Relaxed structures from a DFT study of Ag on Ir's site in Ir (Fm-3m)

They can include metastable forms and reference structures, such as a clean host or a free molecule. Learned potentials proposed many of the starting structures, and made any amorphous part.

A periodic cell (AgIr215), relaxed in r2SCAN:
216
Lattice="0 11.5368 11.5368 11.5368 0 11.5368 11.5368 11.5368 0" pbc="T T T"
Ag 0 0 0
Ir 1.95 1.95 0
Ir 3.849 3.849 0
Ir 5.768 5.768 0
Ir 7.688 7.688 0
Ir 9.586 9.586 0
Ir 3.848 1.925 1.925
Ir 1.925 3.848 1.925
Ir 5.77 3.846 1.924
Ir 3.846 5.77 1.924
Ir 7.69 5.766 1.924
Ir 5.766 7.69 1.924
Ir 9.612 7.689 1.925
Ir 7.689 9.612 1.925
Ir 1.95 0 1.95
Ir 0 1.95 1.95
Ir 11.537 9.586 1.95
Ir 9.586 11.537 1.95
Ir 3.849 0 3.849
Ir 1.925 1.925 3.848
Ir 5.77 1.924 3.846
Ir 0 3.849 3.849
Ir 3.845 3.845 3.845
Ir 7.691 3.846 3.846
Ir 1.924 5.77 3.846
Ir 5.768 5.768 3.846
Ir 9.613 5.766 3.846
Ir 3.846 7.691 3.846
Ir 7.691 7.691 3.845
Ir 11.537 7.688 3.849
Ir 5.766 9.613 3.846
Ir 9.612 9.612 3.848
Ir 13.461 9.612 3.848
Ir 7.688 11.537 3.849
Ir 11.537 11.537 3.831
Ir 9.612 13.461 3.848
Ir 5.768 0 5.768
Ir 3.846 1.924 5.77
Ir 7.69 1.924 5.766
Ir 1.924 3.846 5.77
Ir 5.768 3.846 5.768
Ir 9.613 3.846 5.766
Ir 0 5.768 5.768
Ir 3.846 5.768 5.768
Ir 7.691 5.768 5.768
Ir 11.537 5.768 5.768
Ir 1.924 7.69 5.766
Ir 5.768 7.691 5.768
Ir 9.613 7.69 5.77
Ir 13.461 7.69 5.77
Ir 3.846 9.613 5.766
Ir 7.69 9.613 5.77
Ir 11.537 9.614 5.769
Ir 15.383 9.613 5.77
Ir 5.768 11.537 5.768
Ir 9.614 11.537 5.769
Ir 13.459 11.537 5.769
Ir 7.69 13.461 5.77
Ir 11.537 13.459 5.769
Ir 9.613 15.383 5.77
Ir 7.688 0 7.688
Ir 5.766 1.924 7.69
Ir 9.612 1.925 7.689
Ir 3.846 3.846 7.691
Ir 7.691 3.845 7.691
Ir 11.537 3.849 7.688
Ir 1.924 5.766 7.69
Ir 5.768 5.768 7.691
Ir 9.613 5.77 7.69
Ir 13.461 5.77 7.69
Ir 0 7.688 7.688
Ir 3.845 7.691 7.691
Ir 7.691 7.691 7.691
Ir 11.537 7.693 7.693
Ir 15.383 7.691 7.691
Ir 1.925 9.612 7.689
Ir 5.77 9.613 7.69
Ir 9.615 9.615 7.691
Ir 13.459 9.615 7.691
Ir 17.303 9.613 7.69
Ir 3.849 11.537 7.688
Ir 7.693 11.537 7.693
Ir 11.537 11.537 7.692
Ir 15.381 11.537 7.693
Ir 5.77 13.461 7.69
Ir 9.615 13.459 7.691
Ir 13.459 13.459 7.691
Ir 7.691 15.383 7.691
Ir 11.537 15.381 7.693
Ir 9.613 17.303 7.69
Ir 9.586 0 9.586
Ir 7.689 1.925 9.612
Ir 11.537 1.95 9.586
Ir 5.766 3.846 9.613
Ir 9.612 3.848 9.612
Ir 13.461 3.848 9.612
Ir 3.846 5.766 9.613
Ir 7.69 5.77 9.613
Ir 11.537 5.769 9.614
Ir 15.383 5.77 9.613
Ir 1.925 7.689 9.612
Ir 5.77 7.69 9.613
Ir 9.615 7.691 9.615
Ir 13.459 7.691 9.615
Ir 17.303 7.69 9.613
Ir 0 9.586 9.586
Ir 3.848 9.612 9.612
Ir 7.691 9.615 9.615
Ir 11.537 9.614 9.614
Ir 15.382 9.615 9.615
Ir 19.226 9.612 9.612
Ir 1.95 11.537 9.586
Ir 5.769 11.537 9.614
Ir 9.614 11.537 9.614
Ir 13.459 11.537 9.614
Ir 17.305 11.537 9.614
Ir 3.848 13.461 9.612
Ir 7.691 13.459 9.615
Ir 11.537 13.459 9.614
Ir 15.382 13.459 9.615
Ir 5.77 15.383 9.613
Ir 9.615 15.382 9.615
Ir 13.459 15.382 9.615
Ir 7.69 17.303 9.613
Ir 11.537 17.305 9.614
Ir 9.612 19.226 9.612
Ir 9.586 1.95 11.537
Ir 7.688 3.849 11.537
Ir 11.537 3.831 11.537
Ir 5.768 5.768 11.537
Ir 9.614 5.769 11.537
Ir 13.459 5.769 11.537
Ir 3.849 7.688 11.537
Ir 7.693 7.693 11.537
Ir 11.537 7.692 11.537
Ir 15.381 7.693 11.537
Ir 1.95 9.586 11.537
Ir 5.769 9.614 11.537
Ir 9.614 9.614 11.537
Ir 13.459 9.614 11.537
Ir 17.305 9.614 11.537
Ir 3.831 11.537 11.537
Ir 7.692 11.537 11.537
Ir 11.537 11.537 11.537
Ir 15.382 11.537 11.537
Ir 19.243 11.537 11.537
Ir 5.769 13.459 11.537
Ir 9.614 13.459 11.537
Ir 13.459 13.459 11.537
Ir 17.305 13.459 11.537
Ir 7.693 15.381 11.537
Ir 11.537 15.382 11.537
Ir 15.381 15.381 11.537
Ir 9.614 17.305 11.537
Ir 13.459 17.305 11.537
Ir 11.537 19.243 11.537
Ir 9.612 3.848 13.461
Ir 7.69 5.77 13.461
Ir 11.537 5.769 13.459
Ir 5.77 7.69 13.461
Ir 9.615 7.691 13.459
Ir 13.459 7.691 13.459
Ir 3.848 9.612 13.461
Ir 7.691 9.615 13.459
Ir 11.537 9.614 13.459
Ir 15.382 9.615 13.459
Ir 5.769 11.537 13.459
Ir 9.614 11.537 13.459
Ir 13.459 11.537 13.459
Ir 17.305 11.537 13.459
Ir 7.691 13.459 13.459
Ir 11.537 13.459 13.459
Ir 15.382 13.459 13.459
Ir 19.226 13.461 13.461
Ir 9.615 15.382 13.459
Ir 13.459 15.382 13.459
Ir 17.303 15.383 13.461
Ir 11.537 17.305 13.459
Ir 15.383 17.303 13.461
Ir 13.461 19.226 13.461
Ir 9.613 5.77 15.383
Ir 7.691 7.691 15.383
Ir 11.537 7.693 15.381
Ir 5.77 9.613 15.383
Ir 9.615 9.615 15.382
Ir 13.459 9.615 15.382
Ir 7.693 11.537 15.381
Ir 11.537 11.537 15.382
Ir 15.381 11.537 15.381
Ir 9.615 13.459 15.382
Ir 13.459 13.459 15.382
Ir 17.303 13.461 15.383
Ir 11.537 15.381 15.381
Ir 15.383 15.383 15.383
Ir 19.228 15.382 15.382
Ir 13.461 17.303 15.383
Ir 17.305 17.305 15.383
Ir 15.382 19.228 15.382
Ir 9.613 7.69 17.303
Ir 7.69 9.613 17.303
Ir 11.537 9.614 17.305
Ir 9.614 11.537 17.305
Ir 13.459 11.537 17.305
Ir 11.537 13.459 17.305
Ir 15.383 13.461 17.303
Ir 13.461 15.383 17.303
Ir 17.305 15.383 17.305
Ir 15.383 17.305 17.305
Ir 19.228 17.305 17.305
Ir 17.305 19.228 17.305
Ir 9.612 9.612 19.226
Ir 11.537 11.537 19.243
Ir 13.461 13.461 19.226
Ir 15.382 15.382 19.228
Ir 17.305 17.305 19.228
Ir 19.228 19.228 19.228
